Relaxed structures from a DFT study of HN(CH3)2 adsorbed on Mo(110)

They can include metastable forms and reference structures, such as a clean host or a free molecule. Learned potentials proposed many of the starting structures, and made any amorphous part.

A slab (C2H7Mo64N), relaxed in rev-vdW-DF2 with the first 32 atoms held:
74
Lattice="10.9074 0 0 -3.6358 10.2836 0 0 0 25" pbc="T T F"
Mo 0 0 6
Mo 2.727 0 6
Mo 5.454 0 6
Mo 8.181 0 6
Mo -0.909 2.571 6
Mo 1.818 2.571 6
Mo 4.545 2.571 6
Mo 7.272 2.571 6
Mo -1.818 5.142 6
Mo 0.909 5.142 6
Mo 3.636 5.142 6
Mo 6.363 5.142 6
Mo -2.727 7.713 6
Mo 0 7.713 6
Mo 2.727 7.713 6
Mo 5.454 7.713 6
Mo 0.909 1.285 8.226
Mo 3.636 1.285 8.226
Mo 6.363 1.285 8.226
Mo 9.089 1.285 8.226
Mo 0 3.856 8.226
Mo 2.727 3.856 8.226
Mo 5.454 3.856 8.226
Mo 8.181 3.856 8.226
Mo -0.909 6.427 8.226
Mo 1.818 6.427 8.226
Mo 4.545 6.427 8.226
Mo 7.272 6.427 8.226
Mo -1.818 8.998 8.226
Mo 0.909 8.998 8.226
Mo 3.636 8.998 8.226
Mo 6.363 8.998 8.226
Mo -0.001 0.003 10.46
Mo 2.725 0 10.463
Mo 5.455 0.002 10.465
Mo 1.817 2.571 10.459
Mo 4.541 2.571 10.461
Mo 7.269 2.57 10.454
Mo 9.981 2.582 10.472
Mo -1.817 5.143 10.457
Mo 0.913 5.144 10.46
Mo 3.638 5.142 10.46
Mo 6.38 5.13 10.469
Mo -2.727 7.715 10.463
Mo 0.001 7.711 10.463
Mo 2.728 7.714 10.462
Mo 5.455 7.711 10.459
Mo 4.544 10.28 10.461
Mo 0.915 1.286 12.605
Mo 3.625 1.29 12.602
Mo 6.347 1.271 12.589
Mo 9.088 1.277 12.578
Mo 5.458 3.839 12.584
Mo 0.017 3.871 12.572
Mo 2.729 3.859 12.602
Mo -0.893 6.441 12.594
Mo 1.824 6.426 12.605
Mo 4.538 6.431 12.596
Mo 7.285 6.434 12.583
Mo -1.823 9.003 12.601
Mo 0.91 8.996 12.603
Mo 3.64 8.992 12.602
Mo 6.361 8.999 12.6
Mo 8.161 3.863 12.745
N 8.306 3.873 15.066
H 9.278 4.209 15.131
H 8.965 1.872 15.304
H 7.614 5.86 15.328
H 7.224 2.143 15.614
H 6.393 4.589 15.618
C 8.231 2.562 15.749
C 7.449 4.86 15.76
H 8.445 2.668 16.827
H 7.68 4.889 16.84

A slab (C2H7Mo64N), relaxed in rev-vdW-DF2 with the first 32 atoms held:
74
Lattice="10.9074 0 0 -3.6358 10.2836 0 0 0 25" pbc="T T F"
Mo 0 0 6
Mo 2.727 0 6
Mo 5.454 0 6
Mo 8.181 0 6
Mo -0.909 2.571 6
Mo 1.818 2.571 6
Mo 4.545 2.571 6
Mo 7.272 2.571 6
Mo -1.818 5.142 6
Mo 0.909 5.142 6
Mo 3.636 5.142 6
Mo 6.363 5.142 6
Mo -2.727 7.713 6
Mo 0 7.713 6
Mo 2.727 7.713 6
Mo 5.454 7.713 6
Mo 0.909 1.285 8.226
Mo 3.636 1.285 8.226
Mo 6.363 1.285 8.226
Mo 9.089 1.285 8.226
Mo 0 3.856 8.226
Mo 2.727 3.856 8.226
Mo 5.454 3.856 8.226
Mo 8.181 3.856 8.226
Mo -0.909 6.427 8.226
Mo 1.818 6.427 8.226
Mo 4.545 6.427 8.226
Mo 7.272 6.427 8.226
Mo -1.818 8.998 8.226
Mo 0.909 8.998 8.226
Mo 3.636 8.998 8.226
Mo 6.363 8.998 8.226
Mo 2.727 -0.001 10.457
Mo 5.438 0.011 10.469
Mo 8.178 0 10.459
Mo 10.903 0 10.46
Mo -0.907 2.571 10.46
Mo 1.834 2.559 10.473
Mo 4.545 2.571 10.457
Mo 7.277 2.572 10.458
Mo -1.815 5.14 10.462
Mo 0.909 5.14 10.46
Mo 3.634 5.146 10.46
Mo 6.362 5.14 10.466
Mo -2.725 7.714 10.466
Mo 0.001 7.708 10.458
Mo 2.726 7.715 10.459
Mo 5.452 7.714 10.464
Mo 0.9 1.278 12.579
Mo 6.369 1.296 12.579
Mo 9.089 1.285 12.603
Mo -0.008 3.862 12.605
Mo 2.731 3.867 12.579
Mo 5.466 3.867 12.588
Mo 8.19 3.852 12.601
Mo -0.902 6.42 12.601
Mo 1.818 6.428 12.603
Mo 4.539 6.435 12.599
Mo 7.271 6.428 12.603
Mo -1.824 8.982 12.588
Mo 0.901 8.989 12.579
Mo 3.636 8.998 12.606
Mo 6.353 9.001 12.599
Mo 3.633 1.286 12.748
N 3.641 1.278 15.083
H 4.476 0.684 15.194
H 4.848 2.997 15.363
H -1.225 9.859 15.358
H 1.58 1.148 15.537
H 3.09 3.268 15.539
C 2.509 0.597 15.751
C 3.914 2.57 15.753
H 2.662 0.56 16.844
H 3.997 2.436 16.846

A slab (C2H7Mo64N), relaxed in rev-vdW-DF2 with the first 32 atoms held:
74
Lattice="10.9074 0 0 -3.6358 10.2836 0 0 0 25" pbc="T T F"
Mo 0 0 6
Mo 2.727 0 6
Mo 5.454 0 6
Mo 8.181 0 6
Mo -0.909 2.571 6
Mo 1.818 2.571 6
Mo 4.545 2.571 6
Mo 7.272 2.571 6
Mo -1.818 5.142 6
Mo 0.909 5.142 6
Mo 3.636 5.142 6
Mo 6.363 5.142 6
Mo -2.727 7.713 6
Mo 0 7.713 6
Mo 2.727 7.713 6
Mo 5.454 7.713 6
Mo 0.909 1.285 8.226
Mo 3.636 1.285 8.226
Mo 6.363 1.285 8.226
Mo 9.089 1.285 8.226
Mo 0 3.856 8.226
Mo 2.727 3.856 8.226
Mo 5.454 3.856 8.226
Mo 8.181 3.856 8.226
Mo -0.909 6.427 8.226
Mo 1.818 6.427 8.226
Mo 4.545 6.427 8.226
Mo 7.272 6.427 8.226
Mo -1.818 8.998 8.226
Mo 0.909 8.998 8.226
Mo 3.636 8.998 8.226
Mo 6.363 8.998 8.226
Mo 2.727 0.002 10.46
Mo 5.454 0.002 10.462
Mo 8.182 0.002 10.465
Mo -0.909 2.569 10.455
Mo 1.801 2.583 10.469
Mo 4.543 2.571 10.459
Mo 7.268 2.569 10.461
Mo -1.802 5.128 10.472
Mo 0.91 5.143 10.457
Mo 3.638 5.142 10.463
Mo 6.365 5.142 10.46
Mo -2.727 7.712 10.459
Mo 0 7.717 10.46
Mo 2.725 7.713 10.464
Mo 5.455 7.711 10.462
Mo -3.634 10.281 10.461
Mo 0.891 1.282 12.584
Mo 3.641 1.28 12.596
Mo 6.355 1.287 12.601
Mo 9.081 1.265 12.588
Mo 2.729 3.871 12.582
Mo 5.455 3.855 12.6
Mo 8.173 3.852 12.579
Mo -0.901 6.448 12.572
Mo 1.825 6.446 12.595
Mo 4.551 6.424 12.601
Mo 7.269 6.433 12.605
Mo -1.817 9.001 12.602
Mo 0.905 9.003 12.605
Mo 3.634 8.998 12.603
Mo 6.37 8.989 12.602
Mo 0.012 3.841 12.745
N -0.025 3.972 15.068
H 0.011 5 15.134
H 2.077 3.897 15.343
H 8.775 4.01 15.294
H 1.221 2.353 15.617
H 9.548 2.428 15.613
C 9.649 3.514 15.745
C 1.168 3.441 15.766
H 1.119 3.663 16.847
H -1.226 3.753 16.823

A slab (C2H7Mo64N), relaxed in rev-vdW-DF2 with the first 32 atoms held:
74
Lattice="10.9074 0 0 -3.6358 10.2836 0 0 0 25" pbc="T T F"
Mo 0 0 6
Mo 2.727 0 6
Mo 5.454 0 6
Mo 8.181 0 6
Mo -0.909 2.571 6
Mo 1.818 2.571 6
Mo 4.545 2.571 6
Mo 7.272 2.571 6
Mo -1.818 5.142 6
Mo 0.909 5.142 6
Mo 3.636 5.142 6
Mo 6.363 5.142 6
Mo -2.727 7.713 6
Mo 0 7.713 6
Mo 2.727 7.713 6
Mo 5.454 7.713 6
Mo 0.909 1.285 8.226
Mo 3.636 1.285 8.226
Mo 6.363 1.285 8.226
Mo 9.089 1.285 8.226
Mo 0 3.856 8.226
Mo 2.727 3.856 8.226
Mo 5.454 3.856 8.226
Mo 8.181 3.856 8.226
Mo -0.909 6.427 8.226
Mo 1.818 6.427 8.226
Mo 4.545 6.427 8.226
Mo 7.272 6.427 8.226
Mo -1.818 8.998 8.226
Mo 0.909 8.998 8.226
Mo 3.636 8.998 8.226
Mo 6.363 8.998 8.226
Mo 0.002 0 10.462
Mo 5.454 0.004 10.461
Mo -0.91 2.573 10.464
Mo 1.818 2.569 10.463
Mo 4.544 2.572 10.459
Mo 7.27 2.57 10.462
Mo 0.908 5.14 10.457
Mo 6.361 5.141 10.46
Mo 9.086 5.14 10.46
Mo 3.619 5.154 10.469
Mo -2.726 7.713 10.459
Mo 0.018 7.702 10.472
Mo 2.729 7.713 10.455
Mo 5.457 7.712 10.461
Mo -0.908 10.281 10.46
Mo 4.543 10.282 10.465
Mo 0.914 1.281 12.601
Mo 3.638 1.285 12.6
Mo 6.359 1.292 12.602
Mo 9.089 1.288 12.603
Mo -0.015 3.843 12.595
Mo 2.714 3.85 12.583
Mo 5.461 3.853 12.596
Mo 8.175 3.858 12.605
Mo -0.926 6.413 12.572
Mo 4.541 6.445 12.584
Mo 7.27 6.425 12.602
Mo -1.824 8.999 12.605
Mo 0.91 9.008 12.579
Mo 3.652 9.013 12.588
Mo 6.374 8.995 12.602
Mo 1.837 6.422 12.745
H 0.735 6.05 15.134
N 1.696 6.419 15.067
H 2.452 4.457 15.344
H 0.972 8.4 15.291
H 3.631 5.77 15.62
H 2.72 8.184 15.611
C 1.726 7.735 15.742
C 2.585 5.465 15.767
H 2.357 5.438 16.848
H 1.51 7.628 16.821
